Relaxed surfaces of BeSb2K4 (R-3m)

Miller indices refer to the conventional cell with roughly a = 5.9 Å, c = 27.3 Å. A slab's termination, or an adsorbate's site, needn't be the most stable one. Unless it was free, the lattice is the bulk crystal's, which may come from another functional.

A (0001) slab (2 Be, 8 K and 4 Sb atoms), relaxed in r2SCAN+rVV10:
14
Lattice="5.8938 0 0 -2.9469 5.1042 0 0 0 31.7299" pbc="T T F"
K 0 0 7.866
Sb 0 3.403 8.96
K 2.947 1.701 10.212
Be 0 3.403 11.231
K 0 0 12.368
Sb 0 3.403 13.502
K 2.947 1.701 14.717
K 0 3.403 17.013
Sb 2.947 1.701 18.228
K 0 0 19.362
Be 2.947 1.701 20.499
K 0 3.403 21.518
Sb 2.947 1.701 22.769
K 0 0 23.864

A (10-11) slab (3 Be, 12 K and 6 Sb atoms), relaxed in r2SCAN+rVV10:
21
Lattice="5.8938 0 0 -2.9469 9.3955 0 0 0 29.3435" pbc="T T F"
K 2.947 0.8 7.888
K 0 5.549 8.604
Sb 0 2.183 9.316
Be 2.947 9.322 9.582
Sb 2.947 7.077 9.901
K 2.947 3.679 10.787
K 0 8.535 11.456
K 0 1.675 12.846
K 2.947 6.589 13.556
Sb 2.947 3.166 14.35
Be 2.947 0.924 14.672
Sb 0 8.078 14.994
K 0 4.655 15.788
K 0 0.174 16.497
K 2.947 2.709 17.888
K 0 7.565 18.557
Sb 0 4.167 19.442
Be 0 1.923 19.762
Sb 2.947 9.061 20.028
K 2.947 5.695 20.739
K 2.947 1.049 21.455

A (1 0 -1 10) slab (5 Be, 20 K and 10 Sb atoms), relaxed in r2SCAN+rVV10:
35
Lattice="5.8938 0 0 0 19.3613 0 0 0 29.7696" pbc="T T F"
K 0 10.653 7.878
K 0 6.699 8.067
Sb 2.947 8.643 8.055
Be 2.947 7.431 9.977
K 2.947 14.849 10.359
Sb 0 12.863 10.653
K 2.947 10.806 10.856
K 0 8.443 11.779
Sb 2.947 6.356 11.989
K 0 4.492 12.262
K 0 19.269 12.603
Be 0 11.816 12.665
Sb 2.947 17.338 12.866
K 0 15.273 13.243
K 2.947 12.768 14.323
Sb 0 10.747 14.667
K 2.947 8.646 14.752
Be 2.947 16.295 14.885
K 2.947 4.584 15.018
Sb 0 2.483 15.103
K 2.947 0.461 15.446
K 0 17.318 16.527
Sb 2.947 15.253 16.904
Be 0 1.413 17.105
K 0 13.322 17.166
K 0 8.738 17.508
Sb 2.947 6.873 17.781
K 0 4.786 17.99
K 2.947 2.424 18.914
Sb 0 0.367 19.117
K 2.947 17.742 19.411
Be 2.947 5.799 19.793
Sb 2.947 4.586 21.715
K 0 6.531 21.703
K 0 2.577 21.892

A (10-17) slab (4 Be, 16 K and 8 Sb atoms), relaxed in r2SCAN+rVV10 with the first 8 atoms held:
28
Lattice="5.8938 0 0 -2.9469 15.074 0 0 0 28.7657" pbc="T T F"
Be 0 11.041 12.818
K 0 14.402 14.038
Sb 0 1.388 14.158
K 2.947 3.468 14.253
K 2.947 7.573 14.513
Sb 0 9.653 14.608
K 2.947 11.713 14.728
Be 0 0 15.947
K 0 6.569 7.671
Sb 2.947 8.506 7.98
K 0 10.544 8.04
Be 2.947 7.004 9.683
K 2.947 10.31 11.005
Sb 0 12.445 11.042
K 2.947 14.361 11.181
Sb 2.947 5.605 11.485
K 0 7.727 11.526
K 0 3.742 11.552
K 0 3.314 17.24
K 0 7.299 17.213
Sb 2.947 5.436 17.281
K 0 11.754 17.585
Sb 2.947 13.67 17.724
K 2.947 0.731 17.761
Be 2.947 4.037 19.082
K 0 0.497 20.726
Sb 2.947 2.535 20.786
K 0 4.472 21.095
